Relaxed point defects in PbMg39O40 (C2/m)

Each is one defect in a periodic cell, named by the atoms that it adds and removes. Nearby atoms may have rearranged, and its site needn't be the most stable one. Unless it was free, the lattice is the bulk crystal's, which may come from another functional.

O in place of one Pb atom (Mg39O41, charge -3, atomic moments summing to 0.9 μB), loosely relaxed in r2SCAN:
80
Lattice="-2.4481 0 8.658 -7.3479 -6.0013 -0.0006 7.3479 -6.0013 0.0006" pbc="T T T"
Mg 0.071 -9.353 0.046
Mg -0.009 -6.041 -0.001
O 3.673 -6.004 0.007
Mg -2.479 -7.525 0.849
Mg 5 -7.44 0.822
Mg 4.942 -4.537 0.835
O 1.257 -7.431 0.881
Mg -2.472 -4.518 0.863
O 1.213 -4.54 0.861
O 1.276 -1.693 0.94
O 1.259 -10.128 1.443
Mg -5.209 -5.908 1.499
O -1.276 -9.008 1.739
O -1.228 -6.018 1.727
Mg 2.451 -5.978 1.737
O -1.233 -3.022 1.696
Mg 2.474 -3.017 1.734
Mg 2.557 -8.874 1.783
O 6.017 -5.998 1.859
Mg -0.016 -1.496 2.501
Mg -0.12 -10.531 2.648
Mg 0.018 -7.55 2.579
O -3.649 -7.529 2.608
O 3.672 -7.475 2.631
O -3.607 -4.466 2.618
Mg 0.002 -4.512 2.586
O 3.639 -4.503 2.615
O -6.136 -6.034 3.445
Mg -2.479 -6.015 3.43
Mg -2.469 -9.011 3.48
O 1.217 -5.988 3.472
Mg 4.878 -6.015 3.499
Mg -2.424 -3.009 3.454
O 1.222 -3.037 3.472
O 1.22 -8.888 3.642
O -1.217 -1.581 4.24
O -1.238 -10.476 4.33
Mg -4.89 -7.51 4.27
O -1.244 -7.493 4.336
Mg -4.911 -4.477 4.255
O -1.227 -4.523 4.324
Mg 2.428 -7.479 4.381
Mg 2.442 -4.492 4.362
Mg -7.299 -6.064 5.078
O -3.68 -8.995 5.171
Mg -0.023 -8.982 5.206
O -3.679 -6.003 5.172
Mg -0.014 -6.005 5.196
O 3.647 -6.016 5.198
O -3.661 -3.014 5.179
Mg -0.005 -2.996 5.179
O -6.081 -7.524 6.006
O -6.092 -4.505 6.031
O 1.173 -4.507 6.044
Mg -2.471 -7.544 6.081
O 1.197 -7.476 6.101
Mg -2.464 -4.522 6.053
Mg -2.472 -1.527 6.086
Mg -2.418 -10.638 6.221
O -8.48 -6.179 6.532
Mg -4.933 -8.968 6.915
O -1.208 -8.997 6.913
Mg -4.897 -6.028 6.9
O -1.239 -6.012 6.92
Mg -4.904 -3.017 6.911
O -1.245 -3.04 6.912
Mg 2.496 -6.001 6.978
O -3.852 -10.394 7.703
Mg -7.291 -4.531 7.673
O -3.756 -1.615 7.719
O -3.694 -7.474 7.774
Mg -0.015 -7.505 7.816
Mg -7.51 -7.414 7.81
O -3.684 -4.533 7.781
Mg -0.007 -4.486 7.795
O -8.836 -5.293 8.484
O -6.115 -6.003 8.628
O -6.132 -3.014 8.649
Mg -2.456 -2.958 8.645
O 1.197 -3.001 8.649

Mg in place of one O atom (Mg40O39Pb, charge +2), loosely relaxed in r2SCAN:
80
Lattice="-2.4481 0 8.658 -7.3479 -6.0013 -0.0006 7.3479 -6.0013 0.0006" pbc="T T T"
O 3.677 -8.986 0.013
O -3.669 -6 0.038
O 3.679 -6.002 0.015
Mg -0.016 -3.053 0.032
O 3.76 -3.097 0.08
O 1.35 -10.337 0.913
Mg -2.344 -7.496 0.925
O 1.227 -7.461 0.86
Mg 4.883 -7.494 0.883
Mg -2.431 -4.486 0.881
O 1.23 -4.511 0.862
Mg 4.912 -4.524 0.905
O 1.379 -1.675 1.052
O -1.197 -8.982 1.709
Mg 2.483 -8.937 1.741
O -1.212 -5.982 1.734
Mg 2.445 -5.999 1.734
O -1.212 -2.981 1.742
Mg -4.823 -5.96 1.799
O 6.037 -5.99 1.914
Mg 2.482 -3.098 1.862
Mg 0 -10.411 2.485
O -3.631 -7.493 2.61
Mg 0.004 -7.472 2.586
O 3.657 -7.502 2.628
O -3.632 -4.488 2.597
Mg 0 -4.518 2.577
O 3.66 -4.511 2.646
Mg 0.01 -1.504 2.605
Mg -2.45 -8.959 3.45
O -6.071 -5.959 3.395
Mg -2.45 -3.011 3.435
O 1.196 -8.993 3.464
Mg -2.433 -5.995 3.467
O 1.202 -5.987 3.463
Mg 4.847 -5.982 3.501
O 1.22 -3.016 3.503
O -1.252 -10.386 4.293
Mg -4.878 -7.497 4.318
O -1.241 -7.463 4.328
Mg 2.341 -7.495 4.267
Mg -4.829 -4.466 4.271
O -1.245 -4.498 4.338
Mg 2.434 -4.51 4.34
O -1.231 -1.503 4.417
Mg -7.185 -5.547 4.862
Mg 0.051 -3.18 5.108
O -3.74 -3.07 5.132
O -3.704 -8.961 5.176
Mg -0.039 -8.882 5.188
O -3.703 -5.996 5.191
Mg -0.034 -6.005 5.195
O 3.617 -5.992 5.207
Mg -2.507 -10.375 5.978
O 1.181 -7.48 6.043
O -6.113 -4.454 6.046
Mg -2.933 -1.618 5.974
O -6.153 -7.514 6.099
Mg -2.474 -7.462 6.058
Mg -2.486 -4.535 6.055
O 1.188 -4.505 6.073
Mg -0.675 -1.149 6.225
Mg -4.91 -8.973 6.918
O -1.235 -8.986 6.923
Mg -4.9 -5.996 6.934
O -1.237 -5.963 6.926
Mg 2.347 -5.975 6.927
Mg -4.997 -3.056 6.933
O -1.222 -2.86 6.957
O -3.755 -10.374 7.69
O -3.864 -1.65 7.698
O -3.686 -7.467 7.79
Mg -0.01 -7.472 7.806
O -3.678 -4.506 7.787
Mg 0.012 -4.531 7.831
Mg -7.279 -4.396 7.82
Mg -7.108 -7.654 8.283
Pb -9.673 -6.024 8.489
Mg -2.442 -8.92 8.635
Mg -2.444 -5.986 8.656

Mg in place of one O atom (Mg40O39Pb, charge +4), loosely relaxed in r2SCAN:
80
Lattice="-2.4481 0 8.658 -7.3479 -6.0013 -0.0006 7.3479 -6.0013 0.0006" pbc="T T T"
O 3.681 -8.971 0.032
O -3.724 -5.986 0.008
Mg -0.001 -5.985 0.007
O 3.677 -6.005 0.025
Mg -0.027 -3.07 0.043
O 3.757 -3.108 0.077
O 1.292 -10.404 0.876
Mg -2.34 -7.502 0.935
O 1.23 -7.478 0.872
Mg 4.871 -7.508 0.881
Mg -2.419 -4.485 0.894
O 1.234 -4.492 0.867
Mg 4.904 -4.515 0.896
O 1.301 -1.599 0.966
O 6.227 -5.993 1.645
O -1.197 -8.995 1.726
O -1.215 -5.984 1.736
Mg 2.447 -5.999 1.74
Mg 2.481 -8.937 1.752
Mg -4.793 -5.965 1.781
Mg 2.48 -3.095 1.849
O -1.208 -2.97 1.761
Mg 0.028 -10.396 2.479
O -3.642 -7.507 2.581
Mg 0.003 -7.473 2.6
O 3.703 -7.481 2.642
O -3.636 -4.482 2.578
Mg 0 -4.52 2.588
O 3.701 -4.526 2.646
Mg 0.043 -1.528 2.583
O -6.033 -5.974 3.333
Mg -2.441 -8.964 3.442
Mg -2.453 -3.023 3.429
O 1.203 -9.016 3.464
Mg -2.426 -5.998 3.467
O 1.216 -5.989 3.479
Mg 4.86 -5.981 3.507
O 1.226 -2.997 3.494
Mg -4.814 -4.48 4.243
O -1.249 -10.476 4.341
Mg -4.854 -7.497 4.291
O -1.243 -7.485 4.341
Mg 2.339 -7.508 4.271
O -1.246 -4.476 4.348
Mg 2.43 -4.513 4.337
O -1.192 -1.367 4.429
Mg -7.115 -5.639 4.786
Mg 0.057 -3.16 5.119
O -3.772 -3.087 5.143
O -3.734 -8.951 5.187
Mg -0.041 -8.92 5.204
O -3.719 -5.997 5.188
Mg -0.034 -6.009 5.201
O 3.675 -5.986 5.273
Mg -2.571 -10.317 5.965
Mg -2.975 -1.671 6.006
O 1.201 -7.502 6.063
O -6.235 -7.439 6.132
Mg -2.481 -7.449 6.061
O -6.218 -4.516 6.089
Mg -2.496 -4.547 6.051
O 1.197 -4.487 6.088
Mg -0.738 -1.105 6.249
Mg -4.919 -8.976 6.935
O -1.256 -9.038 6.935
Mg -4.91 -5.99 6.943
O -1.241 -5.965 6.933
Mg 2.326 -5.977 6.937
Mg -5.011 -3.063 6.949
O -1.274 -2.794 6.942
O -3.724 -10.433 7.753
O -3.705 -7.479 7.793
Mg -0.017 -7.46 7.815
Mg 0.012 -4.551 7.842
O -3.696 -4.489 7.787
O -3.808 -1.582 7.782
Mg -7.255 -4.335 7.874
Mg -7.091 -7.677 8.259
Pb -9.632 -6.001 8.416
Mg -2.453 -8.897 8.649

Mg in place of one O atom (Mg40O39Pb, charge -2), loosely relaxed in r2SCAN:
80
Lattice="-2.4481 0 8.658 -7.3479 -6.0013 -0.0006 7.3479 -6.0013 0.0006" pbc="T T T"
Mg -0.143 -9.025 0.009
O -3.347 -6.001 0.038
O 3.661 -6.003 0.017
Mg -0.147 -2.977 0.009
O 3.634 -8.942 0.077
Mg 0.04 -6.002 0.057
O 3.636 -3.062 0.076
Mg 4.907 -7.467 0.843
Mg 4.908 -4.538 0.844
Mg -2.448 -7.514 0.89
O 1.227 -7.437 0.895
O 1.227 -4.568 0.894
Mg -2.45 -4.491 0.891
O 1.231 -10.162 1.141
O 1.231 -1.846 1.145
Mg -5.055 -6.003 1.58
O -1.282 -8.965 1.737
O -1.283 -3.04 1.738
O -1.197 -6.001 1.772
Mg 2.423 -6.002 1.754
Mg 2.447 -8.892 1.869
O 5.982 -6.002 1.859
Mg 2.447 -3.114 1.872
Mg -0.082 -10.494 2.521
Mg -0.082 -1.511 2.521
O -3.682 -7.499 2.602
Mg -0.01 -7.497 2.61
O 3.623 -7.493 2.629
O -3.682 -4.506 2.604
Mg -0.009 -4.506 2.611
O 3.624 -4.512 2.63
Mg -2.475 -8.97 3.428
O -6.183 -6.002 3.408
Mg -2.46 -6.003 3.424
Mg 4.765 -6.002 3.444
Mg -2.474 -3.034 3.429
O 1.185 -6.003 3.474
O 1.197 -8.951 3.558
O 1.198 -3.055 3.562
O -1.286 -10.417 4.238
O -1.286 -1.584 4.238
Mg -4.916 -7.485 4.27
O -1.24 -7.488 4.306
Mg -4.918 -4.519 4.272
O -1.241 -4.517 4.306
Mg 2.376 -7.492 4.367
Mg 2.377 -4.515 4.368
Mg -7.59 -5.999 4.856
O -3.691 -8.945 5.137
O 3.542 -6.005 5.106
O -3.691 -3.059 5.137
Mg -0.028 -8.999 5.201
O -3.599 -6.002 5.155
Mg -0.003 -6.002 5.188
Mg -0.029 -3.003 5.203
Mg -2.573 -10.351 5.962
O -5.974 -7.464 6.004
Mg -2.401 -7.48 6.02
O -5.976 -4.544 6.007
Mg -2.401 -4.524 6.02
Mg -2.573 -1.651 5.96
O 1.173 -7.507 6.054
O 1.173 -4.498 6.053
Mg -4.984 -8.934 6.904
O -1.232 -8.786 6.91
Mg -4.501 -6.001 6.912
O -1.218 -6.002 6.909
O -1.231 -3.219 6.911
Mg -4.985 -3.071 6.902
Mg 2.59 -6.001 6.997
Mg -6.734 -6.007 7.058
Pb -9.094 -6.005 7.693
O -3.947 -10.258 7.756
O -3.599 -7.48 7.791
Mg 0.013 -7.395 7.788
Mg 0.015 -4.61 7.787
O -3.599 -4.524 7.791
O -3.949 -1.746 7.754
Mg -0.273 -9.983 8.108
Mg -0.275 -2.024 8.112

Mg in place of one O atom (Mg40O39Pb, charge -4), loosely relaxed in r2SCAN:
80
Lattice="-2.4481 0 8.658 -7.3479 -6.0013 -0.0006 7.3479 -6.0013 0.0006" pbc="T T T"
O 3.656 -8.97 0.042
Mg -0.007 -6 -0.001
O 3.659 -6.005 0.007
O -3.514 -6.012 0.143
O 3.672 -3.059 0.064
Mg -2.406 -7.505 0.881
Mg 4.951 -7.453 0.859
O 1.229 -7.418 0.875
O 1.229 -4.585 0.881
Mg -2.414 -4.501 0.872
Mg 4.945 -4.548 0.863
O 1.377 -10.139 1.101
O 1.395 -1.868 1.137
O -1.219 -8.949 1.686
Mg -4.884 -6.002 1.655
O -1.222 -3.05 1.686
Mg 2.517 -8.859 1.827
O -1.176 -6.001 1.756
Mg 2.464 -6.003 1.768
Mg 2.52 -3.155 1.855
O 5.842 -5.987 2.069
Mg -0.032 -10.482 2.445
Mg -0.032 -1.503 2.467
O -3.584 -7.522 2.616
Mg 0.023 -7.494 2.601
O 3.642 -7.494 2.644
O -3.586 -4.485 2.601
Mg 0.022 -4.504 2.607
O 3.641 -4.516 2.662
O -5.978 -5.995 3.297
Mg -2.407 -8.997 3.442
Mg -2.41 -6.002 3.446
Mg -2.406 -3.004 3.435
O 1.246 -8.922 3.497
O 1.19 -6.001 3.463
O 1.243 -3.082 3.52
Mg 4.875 -6.003 3.691
O -1.13 -10.344 4.156
Mg -4.819 -7.54 4.247
Mg -4.802 -4.459 4.23
O -1.152 -1.641 4.17
O -1.216 -7.469 4.315
Mg 2.387 -7.5 4.342
O -1.217 -4.531 4.315
Mg 2.392 -4.508 4.358
Mg -7.137 -5.916 4.751
O -3.634 -8.981 5.139
O -3.627 -6.003 5.142
O 3.466 -6.013 5.149
O -3.64 -3.034 5.122
Mg -0.018 -9.026 5.198
Mg -0.018 -5.998 5.192
Mg -0.021 -2.95 5.21
O -5.969 -7.521 5.885
O -5.961 -4.477 5.853
Mg -2.463 -7.451 6.048
O 1.15 -7.499 6.044
Mg -2.461 -4.556 6.048
O 1.158 -4.507 6.054
Mg -2.657 -1.664 6.136
Mg -2.605 -10.353 6.154
Mg -8.239 -6.067 6.651
Mg -5.002 -8.891 6.877
O -1.253 -8.806 6.949
Mg -5.002 -6.005 6.914
O -1.234 -6.005 6.92
Mg 2.46 -6.001 6.947
Mg -5.018 -3.125 6.874
O -1.251 -3.211 6.954
O -3.954 -10.2 7.683
O -3.977 -1.806 7.665
Mg -0.004 -7.453 7.797
O -3.686 -7.437 7.779
O -3.691 -4.568 7.778
Mg -0.003 -4.558 7.801
Mg -7.397 -7.739 8.12
Mg -7.431 -4.288 8.063
Pb -9.698 -6.021 8.514
Mg -2.479 -8.97 8.64
Mg -2.475 -3.024 8.643

Mg in place of one O atom (Mg40O39Pb, charge +3, atomic moments summing to 0.6 μB), loosely relaxed in r2SCAN:
80
Lattice="-2.4481 0 8.658 -7.3479 -6.0013 -0.0006 7.3479 -6.0013 0.0006" pbc="T T T"
O 3.675 -8.982 0.023
O -3.711 -5.995 0.017
Mg 0 -5.986 0.002
O 3.677 -6.005 0.021
Mg -0.025 -3.063 0.043
O 3.755 -3.101 0.079
O 1.316 -10.368 0.902
Mg -2.346 -7.499 0.928
O 1.227 -7.469 0.864
Mg 4.87 -7.508 0.878
Mg -2.429 -4.487 0.888
O 1.23 -4.503 0.865
Mg 4.903 -4.514 0.896
O 1.334 -1.646 1.029
O -1.199 -8.984 1.715
Mg 2.478 -8.939 1.747
O -1.217 -5.983 1.734
Mg 2.444 -5.999 1.736
Mg -4.815 -5.962 1.798
O 6.133 -5.993 1.772
O -1.213 -2.978 1.753
Mg 2.477 -3.097 1.861
Mg 0.013 -10.394 2.487
O -3.639 -7.499 2.597
Mg 0.003 -7.47 2.591
O 3.682 -7.49 2.63
O -3.636 -4.486 2.589
Mg -0.002 -4.522 2.583
O 3.683 -4.52 2.641
Mg 0.028 -1.523 2.604
Mg -2.447 -8.959 3.443
O -6.059 -5.965 3.373
Mg -2.452 -3.016 3.434
O 1.202 -8.999 3.465
Mg -2.432 -5.997 3.469
O 1.21 -5.988 3.471
Mg 4.872 -5.982 3.478
O 1.224 -3.013 3.502
O -1.25 -10.422 4.293
Mg -4.871 -7.497 4.314
O -1.241 -7.472 4.334
Mg 2.346 -7.498 4.268
Mg -4.823 -4.471 4.264
O -1.245 -4.488 4.345
Mg 2.439 -4.516 4.338
O -1.218 -1.445 4.416
Mg -7.156 -5.572 4.832
Mg 0.06 -3.181 5.112
O -3.75 -3.076 5.14
O -3.715 -8.959 5.182
Mg -0.036 -8.893 5.194
O -3.709 -5.997 5.191
Mg -0.034 -6.007 5.198
O 3.652 -5.987 5.237
Mg -2.533 -10.35 5.962
Mg -2.946 -1.64 5.987
O -6.179 -7.487 6.108
Mg -2.477 -7.457 6.058
O 1.192 -7.487 6.052
O -6.148 -4.47 6.063
Mg -2.493 -4.544 6.053
O 1.194 -4.5 6.083
Mg -0.686 -1.137 6.224
Mg -4.914 -8.975 6.928
O -1.245 -9.016 6.926
Mg -4.905 -5.994 6.937
O -1.24 -5.963 6.93
Mg 2.336 -5.977 6.933
Mg -4.998 -3.054 6.942
O -1.242 -2.815 6.961
O -3.743 -10.405 7.728
O -3.844 -1.621 7.742
O -3.695 -7.472 7.791
Mg -0.014 -7.466 7.81
O -3.686 -4.499 7.789
Mg 0.012 -4.542 7.838
Mg -7.265 -4.364 7.841
Mg -7.116 -7.672 8.283
Pb -9.651 -6.014 8.454
Mg -2.449 -8.908 8.642

Mg in place of one O atom (Mg40O39Pb, charge +1, atomic moments summing to 0.5 μB), loosely relaxed in r2SCAN:
80
Lattice="-2.4481 0 8.658 -7.3479 -6.0013 -0.0006 7.3479 -6.0013 0.0006" pbc="T T T"
O 3.67 -8.998 0.017
O 3.673 -5.997 0.01
Mg -0.01 -3.043 0.028
O -3.597 -9.077 0.08
O -3.553 -5.99 0.111
O 1.338 -10.315 0.928
Mg -2.325 -7.485 0.935
O 1.228 -7.458 0.856
Mg 4.901 -7.486 0.874
Mg -2.413 -4.482 0.895
O 1.231 -4.521 0.862
Mg 4.931 -4.523 0.885
O 1.362 -1.715 1.089
O -1.198 -8.975 1.717
Mg 2.484 -8.937 1.738
Mg 2.447 -5.998 1.723
O -1.215 -2.991 1.749
O -1.19 -5.984 1.753
Mg -4.832 -5.94 1.803
O 6.034 -5.994 1.903
Mg 2.486 -3.105 1.858
Mg -0.005 -10.432 2.476
O -3.63 -7.49 2.619
Mg 0.006 -7.477 2.586
O 3.656 -7.502 2.616
O -3.631 -4.48 2.613
Mg 0.003 -4.515 2.579
O 3.662 -4.509 2.634
Mg 0.005 -1.497 2.591
O -6.068 -5.953 3.397
Mg -2.446 -3.001 3.448
Mg -2.449 -8.965 3.45
O 1.196 -8.986 3.467
Mg -2.433 -5.991 3.475
O 1.186 -5.988 3.45
Mg 4.847 -5.983 3.492
O 1.223 -3.03 3.507
O -1.245 -10.393 4.28
Mg -4.881 -7.497 4.315
O -1.241 -7.467 4.332
Mg 2.326 -7.485 4.258
Mg -4.837 -4.461 4.279
O -1.244 -4.499 4.339
Mg 2.416 -4.506 4.331
O -1.199 -1.51 4.394
Mg -7.197 -5.594 4.878
O 3.52 -5.993 5.137
Mg 0.042 -3.157 5.111
O -3.739 -3.055 5.132
O -3.701 -8.966 5.169
Mg -0.042 -8.902 5.19
O -3.695 -5.992 5.194
Mg -0.037 -6.003 5.199
Mg -2.523 -10.415 5.976
O 1.172 -7.485 6.045
O -6.103 -4.461 6.036
Mg -2.992 -1.554 5.976
O -6.147 -7.507 6.057
Mg -2.47 -7.472 6.059
Mg -2.476 -4.513 6.064
O 1.176 -4.498 6.073
Mg -0.714 -1.155 6.278
Mg -4.922 -8.959 6.914
O -1.234 -8.997 6.918
Mg -4.89 -5.998 6.939
O -1.234 -5.972 6.924
Mg 2.346 -5.959 6.937
Mg -5.002 -3.068 6.938
O -1.229 -2.918 6.945
O -3.779 -10.337 7.706
O -3.894 -1.69 7.724
O -3.674 -7.464 7.786
Mg -0.009 -7.484 7.803
O -3.667 -4.513 7.788
Mg 0.002 -4.506 7.824
Mg -7.267 -4.441 7.832
Mg -7.088 -7.574 8.343
Pb -9.591 -6.036 8.37
Mg -2.441 -8.939 8.63
Mg -2.438 -5.986 8.653

Mg in place of one O atom (Mg40O39Pb, charge -1, atomic moments summing to 0.6 μB), loosely relaxed in r2SCAN:
80
Lattice="-2.4481 0 8.658 -7.3479 -6.0013 -0.0006 7.3479 -6.0013 0.0006" pbc="T T T"
Mg -0.137 -8.957 0.039
O -3.467 -6.054 0.022
Mg 0.022 -5.997 0.04
O 3.671 -6.001 0.008
O 3.686 -3.096 0.05
O 3.648 -8.937 0.08
Mg 4.922 -7.479 0.834
Mg 4.93 -4.553 0.84
Mg -2.453 -7.517 0.893
O 1.219 -7.428 0.879
O 1.222 -4.556 0.879
Mg -2.46 -4.507 0.869
O 1.304 -1.811 1.06
O 1.23 -10.123 1.171
O -1.285 -8.969 1.74
Mg -4.969 -5.995 1.652
Mg 2.426 -5.997 1.75
O -1.258 -3.04 1.72
O -1.215 -6.006 1.752
Mg 2.465 -3.112 1.845
Mg 2.458 -8.874 1.895
O 5.998 -6.006 1.865
Mg -0.076 -10.48 2.531
Mg -0.045 -1.526 2.48
O -3.679 -7.498 2.604
Mg -0.008 -7.493 2.616
O 3.634 -7.485 2.635
O -3.674 -4.514 2.596
Mg -0.011 -4.512 2.598
O 3.631 -4.514 2.63
Mg -2.478 -8.973 3.435
O -6.151 -6.017 3.394
Mg -2.453 -6.007 3.433
Mg 4.778 -6.009 3.442
Mg -2.463 -3.034 3.427
O 1.193 -5.997 3.473
O 1.199 -3.034 3.532
O 1.2 -8.944 3.568
O -1.271 -1.592 4.244
O -1.275 -10.434 4.261
Mg -4.917 -7.497 4.284
O -1.241 -7.492 4.312
Mg -4.904 -4.507 4.272
O -1.237 -4.521 4.309
Mg 2.393 -7.491 4.373
Mg 2.392 -4.511 4.357
Mg -7.549 -6.035 4.785
O 3.589 -5.999 5.144
O -3.682 -3.052 5.141
O -3.7 -8.956 5.152
Mg -0.021 -8.994 5.206
O -3.634 -6.016 5.157
Mg -0.009 -6.003 5.182
Mg -0.032 -3.024 5.184
Mg -2.522 -10.38 5.966
Mg -2.421 -7.477 6.023
O -6.003 -4.547 5.976
Mg -2.427 -4.524 6.025
Mg -2.548 -1.628 5.986
O -6.081 -7.451 6.072
O 1.172 -7.497 6.059
O 1.186 -4.5 6.054
Mg -4.954 -8.959 6.894
O -1.257 -8.806 6.916
Mg -4.58 -6.027 6.911
O -1.229 -5.995 6.908
O -1.234 -3.18 6.913
Mg -4.987 -3.088 6.893
Mg 2.514 -6.028 6.958
Mg -6.89 -5.881 7.03
O -3.855 -10.303 7.714
O -3.938 -1.762 7.723
O -3.635 -7.489 7.793
Mg 0.009 -7.383 7.784
Mg 0.007 -4.607 7.79
O -3.637 -4.544 7.789
Pb -9.279 -6.014 7.973
Mg -0.144 -1.993 8.025
Mg -0.298 -9.934 8.169
Mg -2.551 -3.018 8.646

Pb in place of one O atom (Mg39O39Pb2, charge +2), loosely relaxed in r2SCAN:
80
Lattice="-2.4481 0 8.658 -7.3479 -6.0013 -0.0006 7.3479 -6.0013 0.0006" pbc="T T T"
Mg -0.02 -8.879 0.008
O 3.701 -8.93 0.049
Mg -0.014 -6.002 0.004
O 3.703 -6.003 0.019
Mg -0.02 -3.128 0.011
O 3.701 -3.078 0.051
Pb 7.249 -6 0.173
Mg -2.425 -7.511 0.867
O 1.229 -7.455 0.886
Mg 4.826 -7.545 0.901
O 1.229 -4.551 0.888
Mg -2.427 -4.494 0.867
Mg 4.827 -4.462 0.902
O 1.293 -10.296 0.972
O 1.291 -1.709 0.976
O -1.218 -8.989 1.716
Mg -4.806 -6.002 1.7
O -1.239 -6.002 1.711
O -1.217 -3.015 1.717
Mg 2.469 -8.916 1.809
Mg 2.447 -6.003 1.761
Mg 2.468 -3.089 1.814
O 6.033 -6.002 1.851
Mg 0.04 -10.34 2.613
O -3.631 -7.509 2.559
Mg 0.011 -7.462 2.605
O 3.682 -7.49 2.646
O -3.631 -4.497 2.558
Mg 0.011 -4.541 2.606
O 3.682 -4.516 2.647
Mg 0.04 -1.662 2.619
O -6.022 -6.001 3.259
Mg -2.42 -8.969 3.423
Mg -2.419 -6.002 3.44
Mg -2.42 -3.034 3.424
O 1.24 -8.963 3.487
O 1.25 -6.002 3.491
O 1.241 -3.041 3.49
Mg 4.892 -6.003 3.551
O -1.18 -10.464 4.267
Mg -4.826 -7.516 4.267
O -1.215 -7.489 4.31
Mg 2.426 -7.51 4.335
Mg -4.822 -4.486 4.264
O -1.216 -4.514 4.311
Mg 2.426 -4.495 4.337
O -1.181 -1.535 4.271
Mg -7.059 -5.988 4.774
O -3.702 -8.92 5.134
O -3.671 -6.002 5.149
O -3.702 -3.085 5.132
Mg 0.006 -8.965 5.196
Mg 0.004 -6.001 5.183
Mg 0.005 -3.033 5.198
O 3.798 -6.003 5.31
Mg -2.578 -10.143 6.017
O -6.091 -7.503 5.979
Mg -2.448 -7.407 6.045
Mg -2.447 -4.6 6.046
O -6.087 -4.497 5.975
Mg -2.584 -1.867 6.024
O 1.234 -7.493 6.058
O 1.234 -4.51 6.058
Pb -8.415 -6.017 6.722
Mg -4.942 -8.949 6.898
O -1.242 -8.818 6.942
Mg -4.942 -6.003 6.895
O -1.226 -6.005 6.922
Mg 2.426 -6.002 6.904
O -1.243 -3.193 6.945
Mg -4.944 -3.057 6.898
O -3.792 -10.344 7.754
O -3.719 -7.461 7.786
Mg -0.007 -7.41 7.796
Mg -0.007 -4.598 7.796
O -3.72 -4.545 7.787
O -3.795 -1.664 7.757
Mg -7.307 -4.137 7.943
Mg 0.038 -1.872 7.953
O -6.293 -6.005 8.551

Pb in place of one O atom (Mg39O39Pb2, charge +4), loosely relaxed in r2SCAN:
80
Lattice="-2.4481 0 8.658 -7.3479 -6.0013 -0.0006 7.3479 -6.0013 0.0006" pbc="T T T"
O 3.661 -8.954 0.042
O -3.777 -6.002 0.005
O 3.644 -6.002 0.019
O 3.661 -3.05 0.043
Mg -0.033 -8.929 0.054
Mg 0.027 -6.002 0.06
Mg -0.032 -3.075 0.054
Mg -2.424 -7.554 0.934
O 1.205 -7.478 0.872
Mg 4.84 -7.514 0.873
O 1.205 -4.525 0.872
Mg 4.84 -4.49 0.873
Mg -2.424 -4.45 0.933
O 1.29 -10.37 0.973
O 1.289 -1.633 0.974
O -1.229 -9.02 1.748
Mg 2.436 -8.888 1.722
Mg -4.839 -6.002 1.745
O -1.247 -6.001 1.735
Mg 2.408 -6.002 1.735
O 6.122 -6.002 1.728
Mg 2.436 -3.115 1.723
O -1.229 -2.984 1.747
Mg -0.004 -10.464 2.621
O -3.634 -7.521 2.555
Mg -0.026 -7.483 2.613
O 3.634 -7.492 2.625
O -3.633 -4.482 2.554
Mg -0.026 -4.521 2.613
O 3.634 -4.513 2.625
Mg -0.004 -1.54 2.621
Mg -2.444 -8.989 3.416
O -6.069 -6.002 3.372
Mg -2.436 -6.002 3.448
Mg 4.785 -6.002 3.39
Mg -2.443 -3.015 3.415
O 1.182 -8.968 3.481
O 1.193 -6.002 3.489
O 1.183 -3.036 3.481
Mg -4.786 -7.76 4.074
Mg -4.785 -4.243 4.073
O -1.328 -10.434 4.28
Mg 2.358 -7.471 4.328
Mg 2.358 -4.533 4.328
O -1.327 -1.571 4.28
O -1.29 -7.495 4.353
O -1.289 -4.509 4.353
O -3.771 -8.948 5.168
Mg -0.052 -8.944 5.204
Mg -5.755 -6 5.191
O -3.839 -6.001 5.202
Mg -0.064 -6.002 5.203
O -3.771 -3.056 5.168
Mg -0.052 -3.06 5.204
O 3.745 -6.002 5.295
Pb -8.174 -6.002 5.722
Mg -2.762 -10.232 6.076
Mg -2.506 -7.459 6.069
O 1.164 -7.498 6.068
Mg -2.506 -4.546 6.068
O 1.164 -4.505 6.067
Mg -2.762 -1.772 6.076
O -6.176 -7.546 6.163
O -6.178 -4.457 6.162
O -1.294 -9.09 6.944
O -1.29 -6.002 6.93
Mg 2.321 -6.002 6.941
O -1.293 -2.913 6.945
Mg -5 -8.98 6.954
Mg -5 -3.024 6.954
Mg -4.786 -6.003 7.305
O -3.838 -10.384 7.769
O -3.687 -7.509 7.84
Mg -0.037 -7.456 7.805
O -3.687 -4.496 7.839
Mg -0.037 -4.547 7.806
O -3.836 -1.621 7.769
Mg -7.278 -7.681 7.963
Mg -7.278 -4.322 7.963
Pb -9.722 -6.001 8.537
